Relaxed structures from a DFT study of Si2H6 adsorbed on Si-terminated CoSi2(111) precovered with 1.8 PF3 per nm²

They can include metastable forms and reference structures, such as a clean host or a free molecule. Learned potentials proposed many of the starting structures, and made any amorphous part.

A slab (Co36F6H6P2Si74), relaxed in rev-vdW-DF2 with the first 54 atoms held:
124
Lattice="11.3475 0 0 -5.6737 9.8272 0 0 0 30" pbc="T T F"
Si 0 2.184 6
Si 3.783 2.184 6
Si 7.565 2.184 6
Si -1.891 5.46 6
Si 1.891 5.46 6
Si 5.674 5.46 6
Si -3.782 8.735 6
Si 0 8.735 6
Si 3.783 8.735 6
Co 1.891 1.092 6.772
Co 5.674 1.092 6.772
Co 9.456 1.092 6.772
Co 0 4.368 6.772
Co 3.783 4.368 6.772
Co 7.565 4.368 6.772
Co -1.891 7.643 6.772
Co 1.891 7.643 6.772
Co 5.674 7.643 6.772
Si 0 0 7.544
Si 3.783 0 7.544
Si 7.565 0 7.544
Si -1.891 3.276 7.544
Si 1.891 3.276 7.544
Si 5.674 3.276 7.544
Si -3.783 6.552 7.544
Si 0 6.552 7.544
Si 3.783 6.552 7.544
Si 1.891 1.092 9.088
Si 5.674 1.092 9.088
Si 9.456 1.092 9.088
Si 0 4.368 9.088
Si 3.783 4.368 9.088
Si 7.565 4.368 9.088
Si -1.891 7.643 9.088
Si 1.891 7.643 9.088
Si 5.674 7.643 9.088
Co 0 0 9.861
Co 3.783 0 9.861
Co 7.565 0 9.861
Co -1.891 3.276 9.861
Co 1.891 3.276 9.861
Co 5.674 3.276 9.861
Co -3.783 6.552 9.861
Co 0 6.552 9.861
Co 3.783 6.552 9.861
Si 0 2.184 10.633
Si 3.783 2.184 10.633
Si 7.565 2.184 10.633
Si -1.891 5.46 10.633
Si 1.891 5.46 10.633
Si 5.674 5.46 10.633
Si -3.782 8.735 10.633
Si 0 8.735 10.633
Si 3.783 8.735 10.633
Si 7.579 0.018 12.187
Si -1.86 3.257 12.186
Si 1.902 3.268 12.174
Si 5.667 3.259 12.186
Si -0.009 6.531 12.187
Si 3.815 6.533 12.188
Si -3.772 6.567 12.186
Si -5.661 9.821 12.174
Si -1.878 9.819 12.174
Co 1.904 5.451 12.916
Co 0.012 8.728 12.915
Co 3.797 8.729 12.916
Co 0.036 2.161 12.962
Co 3.767 2.162 12.962
Co 7.577 2.211 12.963
Co -1.91 5.436 12.962
Co 5.712 5.438 12.963
Co -3.771 8.759 12.963
Si 5.681 1.087 13.691
Si 9.465 1.087 13.698
Si 0.008 4.361 13.693
Si 3.789 4.362 13.695
Si -1.883 7.64 13.693
Si 1.9 7.639 13.676
Si 5.682 7.641 13.697
Si 1.897 1.089 13.762
Si 7.571 4.364 13.789
Si 1.89 5.485 15.206
Si 0.023 8.723 15.205
Si 3.761 8.723 15.205
Si 0.052 2.152 15.265
Si 3.729 2.156 15.265
Si 7.565 2.206 15.276
Si -1.913 5.448 15.275
Si 5.694 5.448 15.275
Si -3.784 8.796 15.267
Co 5.67 1.094 15.986
Co 9.455 1.092 15.997
Co -0.003 4.366 15.987
Co 3.78 4.369 15.992
Co -1.895 7.645 15.989
Co 1.889 7.644 15.989
Co 5.673 7.644 15.995
Co 1.89 1.094 16.4
Co 7.562 4.368 16.398
Si -1.804 3.226 16.649
Si 5.578 3.223 16.646
Si -3.784 6.659 16.65
Si 1.887 3.397 16.673
Si 0.003 6.557 16.662
Si 3.77 6.56 16.67
Si -1.792 9.771 16.668
Si 1.886 9.819 16.67
Si 5.57 9.77 16.676
P 1.9 1.097 18.468
P 7.552 4.365 18.467
H 1.652 5.474 19.131
H 0.055 8.97 19.054
F 0.721 1.78 19.273
F 3.089 1.781 19.257
F 7.544 2.995 19.258
F -2.607 5.04 19.265
F 6.37 5.054 19.261
F -3.767 9.557 19.265
H 3.15 7.27 19.785
Si 1.886 6.552 20.143
Si 0.091 8.068 20.248
H -1.209 7.338 20.332
H 2.067 5.905 21.479
H 0.247 8.918 21.467

A slab (Co36F6H6P2Si74), relaxed in rev-vdW-DF2 with the first 54 atoms held:
124
Lattice="11.3475 0 0 -5.6737 9.8272 0 0 0 30" pbc="T T F"
Si 0 2.184 6
Si 3.783 2.184 6
Si 7.565 2.184 6
Si -1.891 5.46 6
Si 1.891 5.46 6
Si 5.674 5.46 6
Si -3.782 8.735 6
Si 0 8.735 6
Si 3.783 8.735 6
Co 1.891 1.092 6.772
Co 5.674 1.092 6.772
Co 9.456 1.092 6.772
Co 0 4.368 6.772
Co 3.783 4.368 6.772
Co 7.565 4.368 6.772
Co -1.891 7.643 6.772
Co 1.891 7.643 6.772
Co 5.674 7.643 6.772
Si 0 0 7.544
Si 3.783 0 7.544
Si 7.565 0 7.544
Si -1.891 3.276 7.544
Si 1.891 3.276 7.544
Si 5.674 3.276 7.544
Si -3.783 6.552 7.544
Si 0 6.552 7.544
Si 3.783 6.552 7.544
Si 1.891 1.092 9.088
Si 5.674 1.092 9.088
Si 9.456 1.092 9.088
Si 0 4.368 9.088
Si 3.783 4.368 9.088
Si 7.565 4.368 9.088
Si -1.891 7.643 9.088
Si 1.891 7.643 9.088
Si 5.674 7.643 9.088
Co 0 0 9.861
Co 3.783 0 9.861
Co 7.565 0 9.861
Co -1.891 3.276 9.861
Co 1.891 3.276 9.861
Co 5.674 3.276 9.861
Co -3.783 6.552 9.861
Co 0 6.552 9.861
Co 3.783 6.552 9.861
Si 0 2.184 10.633
Si 3.783 2.184 10.633
Si 7.565 2.184 10.633
Si -1.891 5.46 10.633
Si 1.891 5.46 10.633
Si 5.674 5.46 10.633
Si -3.782 8.735 10.633
Si 0 8.735 10.633
Si 3.783 8.735 10.633
Si -1.858 3.257 12.188
Si 1.903 3.291 12.186
Si 5.665 3.255 12.187
Si 0.013 6.545 12.174
Si 3.797 6.543 12.173
Si -3.769 6.569 12.187
Si -1.86 9.809 12.186
Si 1.903 9.819 12.174
Si 5.666 9.809 12.186
Co 7.578 2.175 12.916
Co -1.878 5.453 12.916
Co 5.687 5.452 12.915
Co 0.039 2.161 12.961
Co 3.765 2.161 12.963
Co 1.904 5.484 12.963
Co 0.037 8.714 12.962
Co 3.768 8.712 12.963
Co -3.771 8.762 12.963
Si 5.683 1.086 13.695
Si 9.463 1.085 13.693
Si 0.009 4.365 13.693
Si 3.791 4.364 13.695
Si 7.573 4.363 13.678
Si -1.882 7.638 13.695
Si 5.681 7.637 13.695
Si 1.898 1.088 13.788
Si 1.897 7.64 13.763
Si 7.566 2.21 15.206
Si -1.913 5.446 15.205
Si 5.696 5.447 15.204
Si 0.023 2.171 15.274
Si 3.761 2.173 15.276
Si 1.891 5.52 15.266
Si 0.051 8.706 15.264
Si 3.73 8.705 15.267
Si -3.784 8.76 15.276
Co 5.672 1.093 15.992
Co 9.457 1.092 15.989
Co 0 4.367 15.989
Co 3.78 4.37 15.991
Co 7.563 4.369 15.995
Co -1.893 7.644 15.992
Co 5.671 7.645 15.992
Co 1.89 1.093 16.399
Co 1.888 7.645 16.399
Si 1.889 3.384 16.649
Si -1.802 9.776 16.65
Si 5.579 9.774 16.649
Si 7.562 0.121 16.672
Si 5.677 3.284 16.664
Si 9.446 3.282 16.666
Si -0.107 6.493 16.672
Si 3.881 6.494 16.676
Si 7.56 6.544 16.664
P 1.885 1.095 18.467
P 1.878 7.651 18.466
F 0.7 1.78 19.263
F 3.07 1.779 19.263
H 7.877 2.184 19.256
H -1.735 5.185 19.267
F 1.875 6.285 19.267
F 0.691 8.336 19.261
F 3.06 8.336 19.267
F -3.789 9.554 19.263
H 7.503 6.35 19.545
H 5.811 3.418 19.562
Si 7.195 3.215 20.1
Si -2.977 5.26 20.099
H 7.083 2.684 21.493
H -2.588 5.635 21.493

A slab (Co36F6H6P2Si74), relaxed in rev-vdW-DF2 with the first 54 atoms held:
124
Lattice="11.3475 0 0 -5.6737 9.8272 0 0 0 30" pbc="T T F"
Si 0 2.184 6
Si 3.783 2.184 6
Si 7.565 2.184 6
Si -1.891 5.46 6
Si 1.891 5.46 6
Si 5.674 5.46 6
Si -3.782 8.735 6
Si 0 8.735 6
Si 3.783 8.735 6
Co 1.891 1.092 6.772
Co 5.674 1.092 6.772
Co 9.456 1.092 6.772
Co 0 4.368 6.772
Co 3.783 4.368 6.772
Co 7.565 4.368 6.772
Co -1.891 7.643 6.772
Co 1.891 7.643 6.772
Co 5.674 7.643 6.772
Si 0 0 7.544
Si 3.783 0 7.544
Si 7.565 0 7.544
Si -1.891 3.276 7.544
Si 1.891 3.276 7.544
Si 5.674 3.276 7.544
Si -3.783 6.552 7.544
Si 0 6.552 7.544
Si 3.783 6.552 7.544
Si 1.891 1.092 9.088
Si 5.674 1.092 9.088
Si 9.456 1.092 9.088
Si 0 4.368 9.088
Si 3.783 4.368 9.088
Si 7.565 4.368 9.088
Si -1.891 7.643 9.088
Si 1.891 7.643 9.088
Si 5.674 7.643 9.088
Co 0 0 9.861
Co 3.783 0 9.861
Co 7.565 0 9.861
Co -1.891 3.276 9.861
Co 1.891 3.276 9.861
Co 5.674 3.276 9.861
Co -3.783 6.552 9.861
Co 0 6.552 9.861
Co 3.783 6.552 9.861
Si 0 2.184 10.633
Si 3.783 2.184 10.633
Si 7.565 2.184 10.633
Si -1.891 5.46 10.633
Si 1.891 5.46 10.633
Si 5.674 5.46 10.633
Si -3.782 8.735 10.633
Si 0 8.735 10.633
Si 3.783 8.735 10.633
Si -1.859 3.257 12.188
Si 1.903 3.291 12.186
Si 5.664 3.256 12.187
Si 0.013 6.546 12.175
Si 3.797 6.543 12.174
Si -3.769 6.569 12.187
Si -1.861 9.81 12.187
Si 1.903 9.82 12.174
Si 5.666 9.809 12.186
Co 7.577 2.177 12.915
Co -1.878 5.452 12.916
Co 5.686 5.452 12.917
Co 0.039 2.161 12.961
Co 3.765 2.162 12.964
Co 1.905 5.484 12.963
Co 0.037 8.716 12.96
Co 3.768 8.713 12.963
Co -3.772 8.761 12.962
Si 5.682 1.087 13.696
Si 9.462 1.087 13.693
Si 0.009 4.365 13.692
Si 3.791 4.364 13.698
Si 7.573 4.363 13.679
Si -1.881 7.639 13.693
Si 5.681 7.637 13.695
Si 1.898 1.087 13.789
Si 1.896 7.64 13.761
Si 7.563 2.212 15.204
Si -1.914 5.448 15.207
Si 5.696 5.446 15.207
Si 0.023 2.171 15.273
Si 3.761 2.175 15.279
Si 1.892 5.518 15.266
Si 0.051 8.709 15.261
Si 3.73 8.706 15.264
Si -3.783 8.756 15.275
Co 5.672 1.095 15.994
Co 9.455 1.094 15.988
Co 0 4.367 15.988
Co 3.779 4.369 15.996
Co 7.564 4.37 15.997
Co -1.891 7.646 15.988
Co 5.671 7.644 15.993
Co 1.888 1.09 16.395
Co 1.887 7.648 16.392
Si -1.802 9.776 16.648
Si 5.577 9.774 16.643
Si 7.563 0.124 16.669
Si 5.68 3.285 16.676
Si 9.445 3.281 16.665
Si 1.887 3.383 16.655
Si -0.104 6.494 16.666
Si 3.879 6.496 16.673
Si 7.563 6.544 16.675
P 1.875 1.069 18.463
P 1.881 7.665 18.457
H -1.543 5.716 19.224
F -3.77 9.522 19.245
F 0.663 1.712 19.256
F 3.034 1.777 19.275
F 1.891 6.298 19.261
F 0.688 8.336 19.255
F 3.057 8.358 19.258
H -1.901 3.328 19.42
Si -1.695 4.592 20.202
H 1.405 4.036 20.776
H 8.425 4.838 21.017
Si 0.197 4.389 21.575
H 0.446 5.679 22.286
H -0.041 3.318 22.587

A slab (Co36F6H6P2Si74), relaxed in rev-vdW-DF2 with the first 54 atoms held:
124
Lattice="11.3475 0 0 -5.6737 9.8272 0 0 0 30" pbc="T T F"
Si 0 2.184 6
Si 3.783 2.184 6
Si 7.565 2.184 6
Si -1.891 5.46 6
Si 1.891 5.46 6
Si 5.674 5.46 6
Si -3.782 8.735 6
Si 0 8.735 6
Si 3.783 8.735 6
Co 1.891 1.092 6.772
Co 5.674 1.092 6.772
Co 9.456 1.092 6.772
Co 0 4.368 6.772
Co 3.783 4.368 6.772
Co 7.565 4.368 6.772
Co -1.891 7.643 6.772
Co 1.891 7.643 6.772
Co 5.674 7.643 6.772
Si 0 0 7.544
Si 3.783 0 7.544
Si 7.565 0 7.544
Si -1.891 3.276 7.544
Si 1.891 3.276 7.544
Si 5.674 3.276 7.544
Si -3.783 6.552 7.544
Si 0 6.552 7.544
Si 3.783 6.552 7.544
Si 1.891 1.092 9.088
Si 5.674 1.092 9.088
Si 9.456 1.092 9.088
Si 0 4.368 9.088
Si 3.783 4.368 9.088
Si 7.565 4.368 9.088
Si -1.891 7.643 9.088
Si 1.891 7.643 9.088
Si 5.674 7.643 9.088
Co 0 0 9.861
Co 3.783 0 9.861
Co 7.565 0 9.861
Co -1.891 3.276 9.861
Co 1.891 3.276 9.861
Co 5.674 3.276 9.861
Co -3.783 6.552 9.861
Co 0 6.552 9.861
Co 3.783 6.552 9.861
Si 0 2.184 10.633
Si 3.783 2.184 10.633
Si 7.565 2.184 10.633
Si -1.891 5.46 10.633
Si 1.891 5.46 10.633
Si 5.674 5.46 10.633
Si -3.782 8.735 10.633
Si 0 8.735 10.633
Si 3.783 8.735 10.633
Si -1.859 3.256 12.188
Si 1.902 3.289 12.187
Si 5.666 3.254 12.187
Si 0.012 6.545 12.174
Si 3.796 6.544 12.174
Si -3.769 6.569 12.187
Si -1.859 9.809 12.186
Si 1.903 9.819 12.174
Si 5.666 9.81 12.186
Co 7.578 2.175 12.917
Co -1.878 5.452 12.915
Co 5.687 5.452 12.915
Co 0.038 2.161 12.964
Co 3.766 2.16 12.962
Co 1.902 5.483 12.961
Co 0.037 8.714 12.961
Co 3.767 8.713 12.963
Co -3.771 8.763 12.961
Si 5.683 1.086 13.697
Si 9.463 1.086 13.698
Si 0.008 4.364 13.695
Si 3.79 4.364 13.692
Si 7.573 4.362 13.679
Si -1.882 7.638 13.694
Si 5.681 7.638 13.692
Si 1.898 1.089 13.789
Si 1.897 7.639 13.761
Si 7.566 2.209 15.207
Si -1.914 5.443 15.204
Si 5.695 5.445 15.206
Si 0.02 2.17 15.277
Si 3.764 2.174 15.275
Si 1.888 5.517 15.263
Si 0.052 8.705 15.263
Si 3.731 8.708 15.266
Si -3.784 8.76 15.274
Co 5.673 1.092 15.995
Co 9.456 1.092 15.997
Co -0.003 4.366 15.993
Co 3.778 4.369 15.986
Co 7.562 4.368 15.996
Co -1.894 7.643 15.989
Co 5.671 7.645 15.987
Co 1.892 1.093 16.396
Co 1.887 7.642 16.392
Si 1.889 3.384 16.647
Si -1.802 9.774 16.644
Si 7.562 0.117 16.673
Si 5.677 3.284 16.675
Si 9.442 3.283 16.677
Si -0.109 6.492 16.669
Si 3.881 6.495 16.666
Si 7.562 6.545 16.663
Si 5.581 9.772 16.655
P 1.91 1.1 18.463
P 1.874 7.632 18.458
F 3.087 1.81 19.247
H 5.281 5.624 19.225
F 0.719 1.751 19.274
F 1.888 6.263 19.254
F 0.687 8.306 19.26
F 3.054 8.322 19.26
F -3.717 9.556 19.256
H 7.524 6.52 19.417
Si 6.332 6.055 20.201
H 5.254 9.008 20.796
H 6.743 4.865 21.008
Si 5.558 7.782 21.587
H 4.321 7.344 22.3
H 6.607 8.108 22.598

A slab (Co36F6P2Si72), relaxed in rev-vdW-DF2 with the first 54 atoms held:
116
Lattice="11.3475 0 0 -5.6737 9.8272 0 0 0 30" pbc="T T F"
Si 0 2.184 6
Si 3.783 2.184 6
Si 7.565 2.184 6
Si -1.891 5.46 6
Si 1.891 5.46 6
Si 5.674 5.46 6
Si -3.782 8.735 6
Si 0 8.735 6
Si 3.783 8.735 6
Co 1.891 1.092 6.772
Co 5.674 1.092 6.772
Co 9.456 1.092 6.772
Co 0 4.368 6.772
Co 3.783 4.368 6.772
Co 7.565 4.368 6.772
Co -1.891 7.643 6.772
Co 1.891 7.643 6.772
Co 5.674 7.643 6.772
Si 0 0 7.544
Si 3.783 0 7.544
Si 7.565 0 7.544
Si -1.891 3.276 7.544
Si 1.891 3.276 7.544
Si 5.674 3.276 7.544
Si -3.783 6.552 7.544
Si 0 6.552 7.544
Si 3.783 6.552 7.544
Si 1.891 1.092 9.088
Si 5.674 1.092 9.088
Si 9.456 1.092 9.088
Si 0 4.368 9.088
Si 3.783 4.368 9.088
Si 7.565 4.368 9.088
Si -1.891 7.643 9.088
Si 1.891 7.643 9.088
Si 5.674 7.643 9.088
Co 0 0 9.861
Co 3.783 0 9.861
Co 7.565 0 9.861
Co -1.891 3.276 9.861
Co 1.891 3.276 9.861
Co 5.674 3.276 9.861
Co -3.783 6.552 9.861
Co 0 6.552 9.861
Co 3.783 6.552 9.861
Si 0 2.184 10.633
Si 3.783 2.184 10.633
Si 7.565 2.184 10.633
Si -1.891 5.46 10.633
Si 1.891 5.46 10.633
Si 5.674 5.46 10.633
Si -3.782 8.735 10.633
Si 0 8.735 10.633
Si 3.783 8.735 10.633
Si 7.579 0.018 12.187
Si -1.86 3.258 12.186
Si 1.903 3.268 12.175
Si 5.667 3.259 12.186
Si -0.008 6.531 12.187
Si 3.815 6.533 12.188
Si -3.771 6.566 12.186
Si -5.661 9.821 12.175
Si -1.877 9.819 12.174
Co 1.904 5.452 12.916
Co 0.013 8.727 12.916
Co 3.795 8.728 12.916
Co 0.036 2.163 12.961
Co 3.768 2.161 12.962
Co 7.576 2.21 12.962
Co -1.909 5.437 12.962
Co 5.712 5.437 12.962
Co -3.77 8.759 12.963
Si 5.681 1.086 13.694
Si 9.465 1.087 13.696
Si 0.009 4.362 13.695
Si 3.789 4.362 13.694
Si -1.882 7.64 13.694
Si 1.899 7.639 13.681
Si 5.682 7.641 13.694
Si 1.897 1.089 13.762
Si 7.571 4.364 13.789
Si 1.891 5.487 15.206
Si 0.024 8.722 15.205
Si 3.759 8.722 15.206
Si 0.051 2.155 15.263
Si 3.731 2.155 15.265
Si 7.564 2.206 15.275
Si -1.911 5.45 15.275
Si 5.693 5.448 15.274
Si -3.784 8.795 15.265
Co 5.671 1.093 15.99
Co 9.455 1.093 15.992
Co -0.002 4.369 15.992
Co 3.782 4.368 15.991
Co -1.894 7.645 15.99
Co 1.89 7.644 15.999
Co 5.673 7.644 15.992
Co 1.889 1.094 16.392
Co 7.563 4.369 16.394
Si -1.804 3.226 16.647
Si 5.58 3.224 16.645
Si -3.784 6.659 16.645
Si 1.888 3.395 16.668
Si 0.004 6.559 16.673
Si 3.771 6.558 16.674
Si -1.793 9.771 16.668
Si 1.887 9.82 16.672
Si 5.569 9.77 16.669
P 1.887 1.096 18.46
P 7.557 4.371 18.464
F 0.704 1.78 19.258
F 3.073 1.78 19.254
F 7.556 3.003 19.256
F -2.606 5.054 19.257
F 6.371 5.056 19.256
F -3.785 9.556 19.256
